Relaxed structures: Cmce Bi2TeO6(110) on P63mc BeO(10-10)

1 cell of Bi2TeO6(110) on 4 of BeO(10-10), with [001] along [1-210]; the film is strained by +0.7% and +0.1% in the plane and −0.7% along its normal. The learned potential PET-MAD placed the film on the substrate, for up to three pairs of terminations. DFT then relaxed up to 6 Å on each side of the interface, with the rest of the substrate held and the rest of the film rigid, and the same atoms of each slab alone.

The strained slab of Cmce Bi2TeO6(110) alone (16 Bi, 48 O and 8 Te atoms), relaxed in r2SCAN+rVV10:
72
Lattice="5.3774 0 0 0 8.7324 0 0 0 34.56" pbc="T T F"
O 3.817 2.699 7.195
Bi 0.052 8.562 7.929
O 2.224 0.662 8.063
O 1.258 6.893 8.349
O 4.05 6.953 8.436
Te 2.677 2.436 8.566
O 2.722 4.189 9.219
Bi 5.261 5.295 9.174
O 0.818 2.438 9.392
O 3.62 1.681 10.029
Bi 2.614 7.564 9.961
O 0.172 8.684 10.165
O 3.97 5.945 10.907
O 1.233 5.953 10.88
Te 5.325 1.666 10.973
O 5.064 3.383 11.631
Bi 2.689 4.344 11.742
O 1.615 1.534 11.959
O 4.345 0.772 12.387
Bi 0.009 6.739 12.606
O 2.323 7.744 12.879
Te 2.661 0.786 13.458
O 4 5.143 13.451
O 1.318 5.162 13.457
O 3.002 2.562 14.028
Bi 5.298 3.52 14.315
O 1.087 0.823 14.625
O 3.779 8.638 14.817
Bi 2.602 5.946 15.129
O 0.302 6.901 15.421
O 1.307 4.325 15.993
O 4.01 4.308 15.979
Te 5.346 8.681 15.987
O 5.007 1.727 16.55
Bi 2.714 2.685 16.848
O 1.535 8.717 17.161
O 4.229 7.803 17.347
Bi 0.022 5.114 17.663
O 2.323 6.074 17.942
O 1.318 3.492 18.52
O 4 3.473 18.514
Te 2.661 7.848 18.52
O 3.002 0.892 19.091
Bi 5.298 1.85 19.378
O 1.087 7.886 19.688
O 3.779 6.968 19.88
Bi 2.602 4.276 20.192
O 0.302 5.231 20.484
O 4.01 2.638 21.042
O 1.307 2.655 21.056
Te 5.346 7.011 21.05
O 5.007 0.057 21.613
Bi 2.711 1.062 21.902
O 1.634 7.028 22.159
O 4.325 6.243 22.587
Bi 0.017 3.461 22.773
O 2.355 4.431 22.927
O 1.306 1.863 23.586
O 3.949 1.863 23.616
Te 2.638 6.166 23.565
O 2.931 7.884 24.348
Bi 5.314 0.247 24.569
O 1.002 6.25 24.644
O 0.144 3.703 25.18
O 3.469 5.378 25.209
Bi 2.563 2.537 25.313
Te 5.295 5.4 25.989
O 1.368 0.893 26.082
O 3.952 0.967 26.161
O 4.907 7.221 26.449
Bi 2.76 8.032 26.593
O 0.621 4.943 27.598

The strained slab of Cmce Bi2TeO6(110) alone (16 Bi, 48 O and 8 Te atoms), relaxed in r2SCAN+rVV10:
72
Lattice="5.3774 0 0 0 8.7324 0 0 0 33.6" pbc="T T F"
Bi 5.291 0.32 7.028
O 4.291 6.885 6.967
O 2.011 8.172 7.348
O 2.463 4.756 7.478
O 3.979 1.926 7.726
O 1.208 2.004 7.703
Te 2.699 6.521 7.851
Bi 5.301 3.591 8.381
O 1.018 6.243 9.018
O 5.303 0.057 9.279
Bi 2.575 1.398 9.275
O 3.548 6.664 9.542
O 3.895 3.055 10.148
O 1.195 3.039 10.157
Te 5.304 7.197 10.309
Bi 2.693 4.654 11.142
O 5.09 5.569 11.195
O 1.564 7.555 11.285
O 4.27 8.217 11.64
Bi 5.374 2.259 11.898
O 2.295 1.249 12.209
O 1.291 3.831 12.788
O 3.972 3.849 12.782
Te 2.634 8.207 12.788
O 2.974 6.43 13.358
Bi 5.271 5.472 13.645
O 1.06 8.169 13.955
O 3.752 0.354 14.147
Bi 2.575 3.046 14.459
O 0.275 2.091 14.752
Te 5.319 0.311 15.318
O 1.28 4.667 15.324
O 3.983 4.684 15.309
O 4.979 7.265 15.88
Bi 2.687 6.307 16.178
O 1.508 0.275 16.491
O 4.202 1.19 16.677
Bi 5.372 3.878 16.993
O 2.295 2.919 17.272
O 3.972 5.519 17.844
Te 2.634 1.144 17.851
O 1.291 5.5 17.85
O 2.974 8.1 18.421
Bi 5.271 7.142 18.708
O 1.06 1.106 19.018
O 3.752 2.024 19.21
Bi 2.575 4.716 19.522
O 0.275 3.761 19.814
Te 5.319 1.981 20.38
O 1.28 6.337 20.386
O 3.983 6.354 20.372
O 4.979 0.203 20.943
Bi 2.686 7.939 21.226
O 1.624 1.939 21.472
O 4.275 2.748 21.875
Bi 5.363 5.544 22.097
O 2.3 4.573 22.187
Te 2.61 2.863 22.874
O 1.262 7.148 22.938
O 3.902 7.16 22.963
O 2.865 1.155 23.71
O 0.897 2.844 23.838
Bi 5.269 0.019 23.88
O 3.512 3.702 24.406
O 0.051 5.41 24.637
Bi 2.54 6.498 24.68
Te 5.355 3.649 25.298
O 1.323 8.142 25.421
O 3.916 8.101 25.509
Bi 2.696 1.032 25.935
O 4.834 1.903 25.856
O 1.165 3.896 26.656

The interface (56 Be, 16 Bi, 104 O and 8 Te atoms), relaxed in r2SCAN+rVV10:
184
Lattice="5.3774 0 0 0 8.7324 0 0 0 50.4" pbc="T T F"
O 2.688 2.743 6.529
O 5.376 2.743 6.529
O 2.688 7.109 6.529
O 5.376 7.109 6.529
Be 2.687 4.226 6.752
Be 5.376 4.226 6.752
Be 2.687 8.592 6.752
Be 5.376 8.592 6.752
O 1.342 0.538 7.229
O 4.031 0.538 7.229
Be 1.344 2.197 7.163
Be 4.032 2.197 7.163
O 1.342 4.905 7.229
O 4.031 4.905 7.229
Be 1.344 6.563 7.163
Be 4.032 6.563 7.163
O 1.343 2.722 8.822
O 4.032 2.722 8.822
O 1.343 7.088 8.822
O 4.032 7.088 8.822
Be 1.344 4.351 8.853
Be 4.033 4.351 8.853
Be 1.344 8.717 8.853
Be 4.033 8.717 8.853
O 0 0.537 9.58
O 2.689 0.537 9.58
Be 0 2.193 9.573
Be 2.688 2.193 9.573
O 0 4.903 9.58
O 2.689 4.903 9.58
Be 0 6.559 9.573
Be 2.688 6.559 9.573
Be 0 0 11.135
Be 2.689 0 11.135
O 0 2.716 11.135
O 2.689 2.716 11.135
Be 0 4.366 11.135
Be 2.689 4.366 11.135
O 0 7.082 11.135
O 2.689 7.082 11.135
O 1.344 0.533 11.911
O 4.033 0.533 11.911
Be 1.344 2.183 11.911
Be 4.033 2.183 11.911
O 1.344 4.899 11.911
O 4.033 4.899 11.911
Be 1.344 6.549 11.911
Be 4.033 6.549 11.911
Be 1.344 0 13.463
Be 4.033 0 13.463
O 1.344 2.716 13.463
O 4.033 2.716 13.463
Be 1.344 4.366 13.463
Be 4.033 4.366 13.463
O 1.344 7.082 13.463
O 4.033 7.082 13.463
O 0 0.533 14.239
O 2.689 0.533 14.239
Be 0 2.183 14.239
Be 2.689 2.183 14.239
O 0 4.899 14.239
O 2.689 4.899 14.239
Be 0 6.549 14.239
Be 2.689 6.549 14.239
Be 0 0 15.792
Be 2.689 0 15.792
O 0 2.716 15.792
O 2.689 2.716 15.792
Be 0 4.366 15.792
Be 2.689 4.366 15.792
O 0 7.082 15.792
O 2.689 7.082 15.792
O 1.344 0.533 16.568
O 4.033 0.533 16.568
Be 1.344 2.183 16.568
Be 4.033 2.183 16.568
O 1.344 4.899 16.568
O 4.033 4.899 16.568
Be 1.344 6.549 16.568
Be 4.033 6.549 16.568
Be 1.344 0.021 18.135
Be 4.034 0.023 18.126
O 1.346 2.719 18.136
O 4.036 2.715 18.15
Be 1.34 4.361 18.122
Be 4.042 4.355 18.125
O 1.344 7.081 18.12
O 4.035 7.08 18.116
Be 2.692 6.544 18.84
Be 5.377 6.533 18.843
O 2.694 0.535 18.872
O 5.372 0.539 18.873
Be 0.023 2.168 18.916
Be 2.671 2.163 18.91
O 0.005 4.894 18.898
O 2.689 4.9 18.877
Be 2.697 4.36 20.439
O 5.369 7.083 20.444
Be 2.685 0.023 20.522
Be 5.377 0.026 20.517
O 2.685 2.724 20.528
Be 0.001 4.35 20.543
O 2.699 7.081 20.453
O 0.015 2.718 20.551
Be 4.041 6.447 20.941
Be 1.339 6.488 20.945
Be 4.037 2.04 20.965
O 1.341 0.481 21.117
O 4.03 0.556 21.171
O 1.359 4.973 21.185
O 4.025 4.95 21.17
Be 1.34 1.986 21.382
O 1.385 2.277 23.031
Bi 2.515 4.491 23.342
O 1.989 8.365 23.958
O 1.112 5.574 24.436
O 3.756 5.824 24.542
Te 1.993 1.334 24.602
O 2.67 3.027 25.11
O 0.378 1.498 25.548
Bi 4.974 4.353 25.62
Bi 2.292 6.78 25.908
O 3.146 0.655 26.053
O 5.17 7.726 26.672
O 0.858 5.248 27.127
O 3.546 5.16 27.101
Te 4.8 0.744 27.15
O 4.512 2.526 27.645
Bi 2.249 3.602 28.078
O 1.083 0.87 28.229
O 3.789 0.043 28.635
Bi 4.971 6.131 28.738
O 1.796 7.007 29.094
Te 2.134 0.049 29.672
O 0.791 4.425 29.672
O 3.473 4.406 29.666
O 2.475 1.825 30.243
Bi 4.771 2.783 30.53
O 0.56 0.086 30.84
O 3.252 7.901 31.032
Bi 2.075 5.209 31.343
O 5.153 6.164 31.636
O 0.78 3.588 32.208
O 3.483 3.571 32.194
Te 4.819 7.944 32.202
O 4.479 0.99 32.765
Bi 2.187 1.948 33.063
O 1.008 7.98 33.376
O 3.702 7.066 33.562
Bi 4.873 4.377 33.878
O 1.796 5.337 34.157
O 3.473 2.736 34.729
O 0.791 2.755 34.735
Te 2.134 7.111 34.735
O 2.475 0.155 35.306
Bi 4.771 1.113 35.593
O 0.56 7.149 35.903
O 3.252 6.231 36.095
Bi 2.075 3.539 36.406
O 5.153 4.494 36.699
O 0.78 1.918 37.271
O 3.483 1.901 37.257
Te 4.819 6.274 37.265
O 4.479 8.053 37.828
Bi 2.333 0.176 38.266
O 1.094 6.324 38.324
O 3.744 5.452 38.678
Bi 4.928 2.734 38.822
O 1.805 3.806 39.289
O 3.602 1.069 39.84
Te 2.116 5.602 39.8
O 0.864 1.208 39.925
O 2.493 7.357 40.297
O 0.438 5.634 40.884
Bi 5.027 8.478 41.166
O 3.213 4.805 41.284
Bi 2.296 2.143 41.367
O 0.553 3.483 42.431
Te 4.73 4.989 42.419
O 1.044 0.82 42.587
O 3.83 0.991 42.582
O 4.816 6.61 43.215
O 3.812 3.887 43.687
Bi 5.112 1.995 43.86

The strained slab of Cmce Bi2TeO6(110) alone (16 Bi, 48 O and 8 Te atoms), relaxed in r2SCAN+rVV10:
72
Lattice="5.3774 0 0 0 8.7324 0 0 0 34.56" pbc="T T F"
Bi 2.441 4.294 6.912
O 1.117 2.427 7.138
O 2.1 8.421 7.581
O 1.169 5.288 8.2
O 3.742 5.477 8.181
O 3.297 2.77 8.279
Te 2.058 1.313 8.358
Bi 4.992 4.144 9.402
O 0.567 1.51 9.524
Bi 2.352 6.559 9.589
O 3.159 0.685 9.867
O 5.184 7.694 10.463
O 3.553 5.099 10.839
O 0.911 5.238 10.91
Te 4.817 0.709 10.968
O 4.504 2.491 11.473
Bi 2.244 3.578 11.934
O 1.067 0.842 12.09
O 3.796 8.729 12.443
Bi 5.031 6.135 12.479
O 1.805 6.981 12.91
Te 2.143 0.023 13.489
O 0.8 4.399 13.489
O 3.482 4.38 13.482
O 2.484 1.799 14.059
Bi 4.78 2.757 14.346
O 0.57 0.06 14.656
O 3.261 7.875 14.848
Bi 2.084 5.183 15.16
O 5.162 6.138 15.452
O 3.492 3.545 16.01
O 0.789 3.562 16.024
Te 4.828 7.918 16.018
O 4.489 0.964 16.581
Bi 2.196 1.922 16.879
O 1.017 7.954 17.192
O 3.711 7.04 17.378
Bi 4.882 4.351 17.694
O 1.805 5.311 17.973
O 3.482 2.71 18.545
O 0.8 2.729 18.551
Te 2.143 7.085 18.552
O 2.484 0.129 19.122
Bi 4.78 1.087 19.409
O 0.57 7.123 19.719
O 3.261 6.205 19.911
Bi 2.084 3.513 20.223
O 5.162 4.468 20.515
O 0.789 1.892 21.087
O 3.492 1.875 21.073
Te 4.828 6.248 21.081
O 4.489 8.027 21.644
Bi 2.342 0.15 22.083
O 1.103 6.298 22.14
O 3.753 5.426 22.494
Bi 4.937 2.708 22.638
O 1.815 3.78 23.105
Te 2.125 5.576 23.616
O 3.611 1.044 23.657
O 0.873 1.182 23.741
O 2.502 7.331 24.113
O 0.447 5.608 24.7
Bi 5.036 8.452 24.983
O 3.223 4.779 25.1
Bi 2.306 2.116 25.183
O 0.562 3.457 26.247
Te 4.739 4.963 26.235
O 1.053 0.794 26.403
O 3.839 0.965 26.398
O 4.825 6.584 27.032
O 3.821 3.861 27.504
Bi 5.121 1.969 27.676
